Relaxed structures: P-3m1 TiSe2(0001) on P63mc AlN(10-10)

10 cells of TiSe2(0001) on 7 of AlN(10-10), with [1-100] along [1-21-3]; the film is strained by +3.9% and −4.6% in the plane and +1.0% along its normal. The learned potential PET-MAD placed the film on the substrate, for up to three pairs of terminations. DFT then relaxed up to 6 Å on each side of the interface, with the rest of the substrate held and the rest of the film rigid, and the same atoms of each slab alone.

The interface (98 Al, 98 N, 40 Se and 20 Ti atoms), relaxed in r2SCAN+rVV10:
256
Lattice="3.1016 4.9718 0 -15.5079 9.9436 0 0 0 43.2" pbc="T T F"
N -3.103 3.088 7.368
N -0.002 3.088 7.368
N -12.408 8.06 7.368
N -9.306 8.06 7.368
N -6.205 8.06 7.368
N -3.103 8.06 7.368
N -12.408 13.031 7.368
Al -6.206 4.838 7.564
Al -3.104 4.838 7.564
Al -0.003 4.838 7.564
Al -12.409 9.81 7.564
Al -9.308 9.81 7.564
Al -6.206 9.81 7.564
Al -12.409 14.782 7.564
Al -1.552 2.504 8.134
Al 1.55 2.504 8.134
Al -10.856 7.476 8.134
Al -7.755 7.476 8.134
Al -4.653 7.476 8.134
Al -1.552 7.476 8.134
Al -10.856 12.448 8.134
N -7.756 5.576 8.197
N -4.655 5.576 8.197
N -1.553 5.576 8.197
N 1.548 5.576 8.197
N -13.96 10.548 8.197
N -10.858 10.548 8.197
N -7.756 10.548 8.197
N -4.654 3.065 10.007
N -1.552 3.065 10.007
N 1.55 3.065 10.007
Al -4.654 4.949 10.043
Al -1.552 4.949 10.043
Al 1.55 4.949 10.043
N -10.857 8.037 10.007
N -7.755 8.037 10.007
N -4.653 8.036 10.007
Al -13.958 9.921 10.043
Al -10.857 9.921 10.043
Al -7.755 9.921 10.043
Al -4.654 9.921 10.043
N -10.857 13.008 10.007
N -0.002 0.586 10.893
Al -3.103 2.49 10.889
Al -0.001 2.49 10.889
N -6.205 5.558 10.893
N -3.103 5.558 10.893
N -0.002 5.558 10.893
Al -9.306 7.461 10.889
Al -6.204 7.461 10.889
Al -3.103 7.461 10.889
N -12.408 10.53 10.893
N -9.306 10.53 10.893
N -6.205 10.53 10.893
Al -12.407 12.433 10.889
Al -9.306 12.433 10.889
N -3.102 3.066 12.688
N 0 3.066 12.688
Al -6.203 4.963 12.688
Al -3.102 4.963 12.688
Al 0 4.963 12.688
N -12.406 8.038 12.688
N -9.305 8.038 12.688
N -6.203 8.038 12.688
N -3.102 8.038 12.688
Al -12.406 9.935 12.688
Al -9.305 9.935 12.688
Al -6.203 9.935 12.688
N -12.406 13.01 12.688
Al -12.406 14.907 12.688
Al -1.551 2.478 13.583
N -7.754 5.552 13.583
N -4.652 5.552 13.583
N -1.551 5.552 13.583
N 1.551 5.552 13.583
Al -10.855 7.449 13.583
Al -7.754 7.449 13.583
Al -4.652 7.449 13.583
Al -1.551 7.449 13.583
N -13.957 10.524 13.583
N -10.855 10.524 13.583
N -7.754 10.524 13.583
Al -13.957 12.421 13.583
Al -10.855 12.421 13.583
N -4.652 3.066 15.374
N -1.551 3.066 15.374
N 1.551 3.066 15.374
Al -4.652 4.963 15.374
Al -1.551 4.963 15.374
Al 1.551 4.963 15.374
N -10.855 8.038 15.374
N -7.754 8.038 15.374
N -4.652 8.038 15.374
Al -13.957 9.935 15.374
Al -10.855 9.935 15.374
Al -7.754 9.935 15.374
Al -4.652 9.935 15.374
N -10.855 13.01 15.374
N 0 0.58 16.269
Al -3.102 2.478 16.269
Al 0 2.478 16.269
N -6.203 5.552 16.269
N -3.102 5.552 16.269
N 0 5.552 16.269
Al -9.305 7.449 16.269
Al -6.203 7.449 16.269
Al -3.102 7.449 16.269
N -12.406 10.524 16.269
N -9.305 10.524 16.269
N -6.203 10.524 16.269
Al -12.406 12.421 16.269
Al -9.305 12.421 16.269
N -3.102 3.066 18.06
N 0 3.066 18.06
Al -6.203 4.963 18.06
Al -3.102 4.963 18.06
Al 0 4.963 18.06
N -12.406 8.038 18.06
N -9.305 8.038 18.06
N -6.203 8.038 18.06
N -3.102 8.038 18.06
Al -12.406 9.935 18.06
Al -9.305 9.935 18.06
Al -6.203 9.935 18.06
N -12.406 13.01 18.06
Al -12.406 14.907 18.06
Al -1.551 2.478 18.955
N -7.754 5.552 18.955
N -4.652 5.552 18.955
N -1.551 5.552 18.955
N 1.551 5.552 18.955
Al -10.855 7.449 18.955
Al -7.754 7.449 18.955
Al -4.652 7.449 18.955
Al -1.551 7.449 18.955
N -13.957 10.524 18.955
N -10.855 10.524 18.955
N -7.754 10.524 18.955
Al -13.957 12.421 18.955
Al -10.855 12.421 18.955
Al -1.548 4.968 20.745
Al 1.556 4.97 20.746
Al -10.851 9.939 20.746
Al -4.655 9.936 20.745
N -4.658 3.071 20.753
N -1.549 3.066 20.756
N 1.559 3.07 20.751
Al -4.656 4.973 20.754
N -10.853 8.037 20.755
N -7.758 8.045 20.761
N -4.657 8.034 20.755
Al -13.948 9.945 20.755
Al -7.754 9.947 20.761
N -10.85 13.017 20.76
N 0.001 0.586 21.618
Al -3.112 2.467 21.621
Al 0.013 2.471 21.62
N -6.215 5.549 21.628
N -3.096 5.552 21.614
N 0.004 5.552 21.62
Al -9.305 7.441 21.644
Al -6.212 7.439 21.637
Al -3.102 7.437 21.632
N -12.389 10.529 21.629
N -9.316 10.53 21.635
N -6.191 10.525 21.628
Al -12.401 12.415 21.638
Al -9.301 12.419 21.642
N -3.105 3.092 23.445
Al -3.08 4.981 23.445
Al -15.493 9.959 23.449
N 0.015 3.105 23.453
Al -6.223 4.973 23.461
Al -0.005 4.997 23.457
N -12.373 8.087 23.473
N -9.334 8.065 23.474
N -6.184 8.063 23.469
N -3.127 8.053 23.467
Al -12.387 9.984 23.469
Al -9.311 9.957 23.468
Al -6.183 9.959 23.463
N -12.422 13.044 23.459
Al -1.547 2.412 24.093
Al -4.658 7.298 24.146
N -4.649 5.522 24.169
N -1.544 5.616 24.206
N 1.56 5.605 24.201
N -7.747 5.653 24.249
Al -10.858 7.308 24.203
N -13.947 10.546 24.188
N -7.746 10.499 24.182
Al -13.959 12.33 24.229
Al -10.85 12.472 24.231
Al -1.56 7.416 24.252
Al -7.76 7.473 24.264
N -10.842 10.652 24.262
Se -7.846 8.411 26.73
Se -10.95 13.823 26.709
Se 1.417 2.497 26.795
Se -1.653 4.47 26.798
Se 1.429 5.939 26.842
Se -4.755 6.508 26.821
Se -1.656 7.96 26.77
Se -4.754 9.967 26.801
Se -10.97 10.399 26.801
Se -7.869 11.961 26.802
Ti 0.329 0.738 28.305
Ti -2.65 2.763 28.341
Ti -5.865 4.833 28.31
Ti -2.71 6.217 28.335
Ti -8.87 6.709 28.334
Ti -12.013 8.763 28.348
Ti -8.987 10.238 28.29
Ti -11.964 12.135 28.312
Ti 0.353 4.31 28.355
Ti -5.758 8.296 28.357
Se 2.45 4.002 29.814
Se -3.789 4.545 29.817
Se -3.726 8.05 29.839
Se -9.949 8.51 29.822
Se -6.92 10.031 29.808
Se -13.125 10.507 29.814
Se -0.629 2.548 29.856
Se -0.684 6.077 29.864
Se -6.856 6.59 29.863
Se -9.956 12.011 29.853
Se 1.379 2.339 32.854
Se -1.723 4.327 32.854
Se 1.379 5.819 32.854
Se -4.825 6.316 32.854
Se -1.723 7.808 32.854
Se -7.926 8.305 32.854
Se -4.825 9.796 32.854
Se -11.028 10.294 32.854
Se -7.926 11.785 32.854
Se -11.028 13.774 32.854
Ti 0.325 0.636 34.377
Ti -2.777 2.625 34.377
Ti 0.325 4.117 34.377
Ti -5.878 4.614 34.377
Ti -2.777 6.105 34.377
Ti -8.98 6.602 34.377
Ti -5.878 8.094 34.377
Ti -12.082 8.591 34.377
Ti -8.98 10.083 34.377
Ti -12.082 12.071 34.377
Se -0.724 2.433 35.903
Se 2.377 3.924 35.903
Se -3.826 4.421 35.903
Se -0.724 5.913 35.903
Se -6.928 6.41 35.903
Se -3.826 7.902 35.903
Se -10.029 8.399 35.903
Se -6.928 9.89 35.903
Se -13.131 10.387 35.903
Se -10.029 11.879 35.903

The strained slab of P-3m1 TiSe2(0001) alone (40 Se and 20 Ti atoms), relaxed in r2SCAN+rVV10:
60
Lattice="3.1016 4.9718 0 -15.5079 9.9436 0 0 0 22.4" pbc="T T F"
Se 1.488 2.506 6.559
Se -1.613 4.494 6.558
Se 1.488 5.986 6.558
Se -4.715 6.483 6.558
Se -1.613 7.974 6.558
Se -7.816 8.472 6.558
Se -4.715 9.963 6.558
Se -10.918 10.46 6.559
Se -7.816 11.952 6.558
Se -10.918 13.941 6.558
Ti 0.435 0.791 8.087
Ti -2.666 2.78 8.088
Ti 0.434 4.272 8.086
Ti -5.769 4.768 8.087
Ti -2.668 6.26 8.087
Ti -8.872 6.758 8.086
Ti -5.769 8.248 8.088
Ti -11.973 8.747 8.087
Ti -8.87 10.236 8.087
Ti -11.971 12.227 8.087
Se -0.614 2.604 9.615
Se 2.488 4.096 9.615
Se -3.715 4.593 9.615
Se -0.614 6.084 9.615
Se -6.817 6.581 9.615
Se -3.715 8.073 9.615
Se -9.918 8.57 9.615
Se -6.817 10.062 9.615
Se -13.02 10.559 9.615
Se -9.919 12.051 9.615
Se 1.423 2.378 12.677
Se -1.678 4.367 12.677
Se 1.423 5.858 12.677
Se -4.78 6.355 12.677
Se -1.678 7.847 12.677
Se -7.881 8.344 12.677
Se -4.78 9.836 12.677
Se -10.983 10.333 12.677
Se -7.881 11.824 12.677
Se -10.983 13.813 12.677
Ti 0.369 0.675 14.2
Ti -2.732 2.664 14.2
Ti 0.37 4.156 14.2
Ti -5.834 4.653 14.2
Ti -2.732 6.144 14.2
Ti -8.935 6.642 14.2
Ti -5.834 8.133 14.2
Ti -12.037 8.63 14.2
Ti -8.935 10.122 14.2
Ti -12.037 12.111 14.2
Se -0.679 2.472 15.726
Se 2.422 3.963 15.726
Se -3.781 4.46 15.726
Se -0.679 5.952 15.726
Se -6.883 6.449 15.726
Se -3.781 7.941 15.726
Se -9.984 8.438 15.726
Se -6.883 9.929 15.726
Se -13.086 10.427 15.726
Se -9.984 11.918 15.726
